Computed properties of Fr2TlInBr6 (Fm-3m)

The starting structure is a guess, made by putting other elements into another crystal's structure, with its cell estimated from like compounds, by learned potentials and a fit to DFT's volumes.

We optimised the atoms and lattice with plane-wave r2SCAN in our DFT code, keeping the symmetry. For comparison we relaxed it with the hybrid HSE06 (VASP) and PBEsol (VASP).

Computing times, on virtual CPUs of a shared AMD EPYC server
Method | k-points | One run
r2SCAN (our DFT code) | 4×4×4 | 32 s on 1 CPU
PBEsol (VASP) | 4×4×4 | not given
r2SCAN+SOC (our DFT code) | 4×4×4 | 36 s on 2 CPUs
RS-DDH (VASP) | 2×2×2 | not given
HSE06 (VASP) | 2×2×2 | not given
One run is the wall time to compute the 10-atom cell from scratch, at fixed geometry with those k-points, plus any analysis of its bands, orbitals and charges, which differs between methods. One run of RS-DDH (VASP) leaves out the run for its permittivity. Semilocal runs correct the energies, forces and stresses of HSE06 (VASP) for a coarse k-mesh, and a single run's time leaves them out.

Spin-orbit coupling is left out of the properties listed below, though the crystal holds Tl. The formation energy's elemental references include the Br2 molecule. The HSE06 k-mesh is coarse, which can put its gap about 0.05 eV off.

The crystal is cubic (Fm-3m). Its primitive cell in extended XYZ format, in Å:
10
Lattice="0 5.8331 5.8331 5.8331 0 5.8331 5.8331 5.8331 0" pbc="T T T"
Br 3.143 5.833 5.833
Br 8.524 5.833 5.833
Br 5.833 3.143 5.833
Br 5.833 8.524 5.833
Br 5.833 5.833 3.143
Br 5.833 5.833 8.524
In 5.833 5.833 5.833
Tl 0 0 0
Fr 2.917 2.917 2.917
Fr 8.75 8.75 8.75

Property | r2SCAN | HSE06 | PBEsol
Band gap (eV) | 2.11 | 2.65 | 1.42
Formation energy (eV/atom) | −1.559 | −1.410 | −1.353
Volume per atom (Å³) | 39.69 | 40.56 | 38.05
Mean static permittivity | 13.2 | n/a | n/a
Bulk modulus (GPa) | n/a | n/a | 19
Harmonic-mean electron mass (m_e) | 0.324 | 0.323 | 0.285

In r2SCAN the gap is indirect; the valence edge is mainly Br p and Tl s; the conduction edge is mainly In s, Tl p and Br p. HLE16 in the program VASP disagrees on the harmonic-mean electron mass, giving 0.443 m_e.

At 0 K, r2SCAN finds a vibration that is very soft or unstable.